Relaxed structures from a DFT study of the etch step (*O)3TiF + HCl(g) → (*O)2TiClF···*OH (HCl adding across the Ti-O back bond; Ti in place of the reacting Si atom) on α-cristobalite SiO2(101) with 4.9 single silanols per nm²

They can include metastable forms, forms that only their symmetry keeps from distorting, and reference structures, such as a clean host or a free molecule. Many lattices were held, and may come from another functional. Learned potentials proposed many of the starting structures, and made any amorphous part.

A slab (1 Cl, 1 F, 16 H, 63 O, 31 Si and 1 Ti atoms), relaxed in r2SCAN+rVV10 with the first 40 atoms held:
113
Lattice="12.8567 0 0 -2.0524 12.6918 0 0 0 22.5" pbc="T T F"
H 7.08 2.814 6
H 3.353 5.987 6
H -0.375 9.16 6
H 8.755 12.333 6
H 1.73 0.184 6.474
H 10.859 3.357 6.474
H 7.132 6.53 6.474
H 3.405 9.703 6.474
O 5.86 1.102 7.332
O 2.133 4.275 7.332
O 11.262 7.448 7.332
O 7.535 10.621 7.332
Si 6.589 2.542 7.355
Si 2.862 5.715 7.355
Si -0.866 8.888 7.355
Si 8.264 12.061 7.355
Si 2.254 0.295 7.843
O 9.267 0.518 7.774
Si 11.383 3.467 7.843
O 5.539 3.691 7.774
Si 7.656 6.64 7.843
O 1.812 6.864 7.774
Si 3.929 9.813 7.843
O 10.941 10.037 7.774
O 0 2.816 7.898
O 9.129 5.989 7.898
O 5.402 9.162 7.898
O 1.675 12.335 7.898
Si 5.232 0.017 8.345
O 2.383 1.84 8.29
Si 1.505 3.19 8.345
O 11.512 5.013 8.29
Si 10.634 6.363 8.345
O 7.785 8.186 8.29
Si 6.907 9.536 8.345
O 4.058 11.358 8.29
O 7.806 2.577 8.414
O 4.078 5.75 8.414
O 0.351 8.923 8.414
O 9.481 12.096 8.414
Si 5.378 4.892 8.845
Si 9.105 1.718 8.851
O 10.409 2.669 8.866
O 6.676 5.853 8.864
Si 1.65 8.065 8.857
O 2.954 9.025 8.864
Si 10.777 11.238 8.851
O -0.772 12.189 8.864
O 5.294 0.612 9.846
O 1.567 3.848 9.818
O 10.654 7.035 9.811
O 6.897 10.164 9.835
O 8.902 1.109 10.344
O 5.2 4.262 10.317
O 10.538 10.685 10.346
O 1.468 7.501 10.358
H 5.316 11.906 10.859
O 0.164 2.163 11.213
O 9.165 5.453 11.247
O 1.694 11.691 11.23
Si 4.525 0.413 11.253
Si 0.915 3.595 11.27
Si 10.004 6.834 11.274
Si 6.305 9.976 11.327
O 5.433 8.623 11.419
O 3.517 1.657 11.496
O -0.112 4.789 11.608
O 9.029 8.069 11.626
O 5.35 11.3 11.614
Si 9.51 1.434 11.824
Si 5.733 4.498 11.828
Si 1.962 7.697 11.893
Si 11.095 10.865 11.856
O 10.956 0.745 11.995
O 9.671 3.021 12.04
O 7.201 3.867 12.047
O -0.318 10.164 11.972
O 5.83 6.076 12.135
O 3.431 7.063 12.099
O -1.558 12.431 12.237
Si 12.491 1.106 12.322
Si 8.733 4.315 12.319
O 2.076 9.264 12.287
Si 1.19 10.611 12.346
O 5.612 0.449 12.444
O 2.061 3.594 12.42
O 11.192 6.793 12.366
Si 4.977 7.416 12.416
O 7.477 10.006 12.416
Si 3.408 2.746 12.702
Si -0.361 5.921 12.748
O 4.691 3.719 12.797
O 0.918 6.908 12.843
Si 8.804 9.159 12.815
O 8.516 0.799 12.928
O 10.065 10.166 12.876
Ti 6.997 0.059 13.505
O -0.225 1.786 13.798
O 8.875 4.845 13.837
O 1.341 11.241 13.83
O 5.305 7.793 13.954
H 1.077 12.156 13.979
O 3.217 1.943 14.114
H 9.757 5.05 14.175
O -0.722 5.203 14.161
H 0.589 1.612 14.283
H -0.375 4.318 14.315
O 8.643 8.48 14.266
H 5.05 8.671 14.273
H 7.82 8.013 14.451
H 3.971 1.957 14.715
Cl 5.026 10.844 14.691
F 6.554 1.125 14.84

A slab (1 Cl, 1 F, 16 H, 63 O, 31 Si and 1 Ti atoms), relaxed in r2SCAN+rVV10 with the first 40 atoms held:
113
Lattice="12.8567 0 0 -2.0524 12.6918 0 0 0 22.5" pbc="T T F"
H 7.08 2.814 6
H 3.353 5.987 6
H -0.375 9.16 6
H 8.755 12.333 6
H 1.73 0.184 6.474
H 10.859 3.357 6.474
H 7.132 6.53 6.474
H 3.405 9.703 6.474
O 5.86 1.102 7.332
O 2.133 4.275 7.332
O 11.262 7.448 7.332
O 7.535 10.621 7.332
Si 6.589 2.542 7.355
Si 2.862 5.715 7.355
Si -0.866 8.888 7.355
Si 8.264 12.061 7.355
Si 2.254 0.295 7.843
O 9.267 0.518 7.774
Si 11.383 3.467 7.843
O 5.539 3.691 7.774
Si 7.656 6.64 7.843
O 1.812 6.864 7.774
Si 3.929 9.813 7.843
O 10.941 10.037 7.774
O 0 2.816 7.898
O 9.129 5.989 7.898
O 5.402 9.162 7.898
O 1.675 12.335 7.898
Si 5.232 0.017 8.345
O 2.383 1.84 8.29
Si 1.505 3.19 8.345
O 11.512 5.013 8.29
Si 10.634 6.363 8.345
O 7.785 8.186 8.29
Si 6.907 9.536 8.345
O 4.058 11.358 8.29
O 7.806 2.577 8.414
O 4.078 5.75 8.414
O 0.351 8.923 8.414
O 9.481 12.096 8.414
Si 9.108 1.719 8.852
O 10.408 2.677 8.863
Si 5.379 4.89 8.851
O 6.678 5.851 8.865
Si 1.649 8.063 8.851
O 2.954 9.026 8.874
Si 10.779 11.238 8.851
O -0.771 12.19 8.866
O 5.236 0.628 9.843
O 1.554 3.874 9.804
O 10.661 7.021 9.817
O 6.881 10.153 9.841
O 8.945 1.136 10.349
O 5.203 4.273 10.333
O 1.447 7.472 10.339
O 10.569 10.657 10.342
O 0.216 2.154 11.211
O 9.184 5.382 11.221
Si 4.502 0.412 11.261
Si 0.911 3.613 11.254
Si 9.993 6.785 11.264
O 5.546 8.437 11.333
Si 6.274 9.882 11.314
O 1.754 11.639 11.256
O 3.448 1.606 11.537
H 4.269 10.8 11.464
O -0.152 4.778 11.595
O 8.998 8.007 11.612
O 5.17 11.041 11.718
Si 9.536 1.38 11.839
Si 5.719 4.438 11.861
Si 1.964 7.648 11.864
Si 11.101 10.846 11.86
O 11.007 0.752 12.015
O 3.427 6.998 12.044
O -0.305 10.154 12.03
O 7.202 3.832 12.068
O 9.647 2.96 12.168
O 2.116 9.222 12.231
O -1.544 12.407 12.224
Si 12.544 1.103 12.331
Si 8.732 4.283 12.331
O 5.814 5.994 12.26
O 2.076 3.684 12.378
O 11.161 6.775 12.384
Si 4.96 7.356 12.407
O 7.459 10.009 12.392
Si 1.217 10.563 12.361
O 5.591 0.465 12.456
Si 3.339 2.731 12.713
Si -0.379 5.906 12.742
O 4.69 3.61 12.798
O 0.903 6.894 12.826
Si 8.769 9.129 12.765
O 10.047 10.119 12.846
O 8.571 0.607 12.88
Ti 6.98 0.127 13.527
O -0.122 1.773 13.802
O 8.92 4.934 13.811
O 1.353 11.206 13.844
O 5.025 7.927 13.913
O 2.947 2.037 14.132
H 0.776 1.723 14.165
H 9.811 4.877 14.184
O -0.731 5.193 14.161
O 8.424 8.422 14.183
H 5.873 8.202 14.279
H -0.305 4.35 14.357
H 8.782 7.545 14.355
H 2.137 10.959 14.353
H 3.499 1.319 14.46
F 6.709 1.37 14.738
Cl 4.639 11.009 14.817

A slab (1 Cl, 1 F, 16 H, 63 O, 31 Si and 1 Ti atoms), relaxed in r2SCAN+rVV10 with the first 40 atoms held:
113
Lattice="12.8567 0 0 -2.0524 12.6918 0 0 0 22.5" pbc="T T F"
H 7.08 2.814 6
H 3.353 5.987 6
H -0.375 9.16 6
H 8.755 12.333 6
H 1.73 0.184 6.474
H 10.859 3.357 6.474
H 7.132 6.53 6.474
H 3.405 9.703 6.474
O 5.86 1.102 7.332
O 2.133 4.275 7.332
O 11.262 7.448 7.332
O 7.535 10.621 7.332
Si 6.589 2.542 7.355
Si 2.862 5.715 7.355
Si -0.866 8.888 7.355
Si 8.264 12.061 7.355
Si 2.254 0.294 7.843
O 9.266 0.518 7.774
Si 11.383 3.467 7.843
O 5.539 3.691 7.774
Si 7.656 6.64 7.843
O 1.812 6.864 7.774
Si 3.929 9.813 7.843
O 10.942 10.037 7.774
O 0 2.816 7.898
O 9.129 5.989 7.898
O 5.402 9.162 7.898
O 1.675 12.335 7.898
Si 5.232 0.017 8.345
O 2.383 1.84 8.29
Si 1.505 3.19 8.345
O 11.512 5.013 8.29
Si 10.634 6.363 8.345
O 7.785 8.186 8.29
Si 6.907 9.536 8.345
O 4.058 11.358 8.29
O 7.806 2.577 8.414
O 4.078 5.75 8.414
O 0.351 8.923 8.414
O 9.48 12.096 8.414
Si 10.779 11.237 8.849
Si 9.106 1.717 8.857
O 10.408 2.669 8.869
Si 5.379 4.894 8.85
O 6.678 5.854 8.863
Si 1.649 8.064 8.852
O 2.953 9.024 8.866
O -0.772 12.19 8.865
O 5.27 0.615 9.848
O 1.554 3.864 9.809
O 10.639 7.035 9.812
O 6.941 10.167 9.827
O 5.199 4.308 10.34
O 1.452 7.488 10.346
O 10.556 10.659 10.336
O 8.909 1.103 10.354
H 5.471 11.98 10.766
O 0.143 2.197 11.214
Si 4.526 0.448 11.276
Si 0.892 3.63 11.259
O 9.169 5.444 11.265
Si 9.985 6.84 11.276
Si 6.294 9.985 11.291
O 1.671 11.736 11.276
O 5.391 8.655 11.362
O 3.553 1.709 11.54
O 5.35 11.339 11.484
O -0.141 4.826 11.585
O 8.997 8.07 11.623
Si 9.484 1.417 11.858
Si 5.702 4.557 11.863
Si 1.945 7.696 11.876
Si 11.082 10.879 11.851
O 10.949 0.778 12.049
O -0.332 10.178 12.034
O 9.598 3.003 12.096
O 7.166 3.924 12.096
O 3.414 7.071 12.091
O 5.811 6.136 12.187
O 2.066 9.269 12.246
O -1.576 12.449 12.181
Si 12.497 1.131 12.331
O 5.646 0.46 12.442
O 2.039 3.664 12.4
Si 8.707 4.332 12.355
O 11.175 6.83 12.368
Si 4.946 7.481 12.408
O 7.434 10.005 12.417
Si 1.187 10.622 12.351
Si 3.371 2.808 12.732
Si -0.384 5.945 12.738
O 4.651 3.79 12.823
O 0.899 6.929 12.842
Si 8.778 9.171 12.804
O 8.493 0.706 12.923
O 10.029 10.191 12.857
Ti 4.954 12.517 13.405
O -0.152 1.775 13.81
O 1.391 11.324 13.803
O 8.883 4.887 13.861
O 5.236 7.977 13.921
F 4.978 10.791 13.961
O -0.753 5.228 14.15
H 5.084 8.914 14.117
H 0.737 1.7 14.184
O 3.059 2.088 14.153
H 9.777 5.057 14.185
H -0.353 4.375 14.348
O 8.639 8.51 14.265
H 7.848 7.992 14.453
H 3.75 1.546 14.553
H 1.353 10.777 14.591
Cl 6.478 0.753 15.364
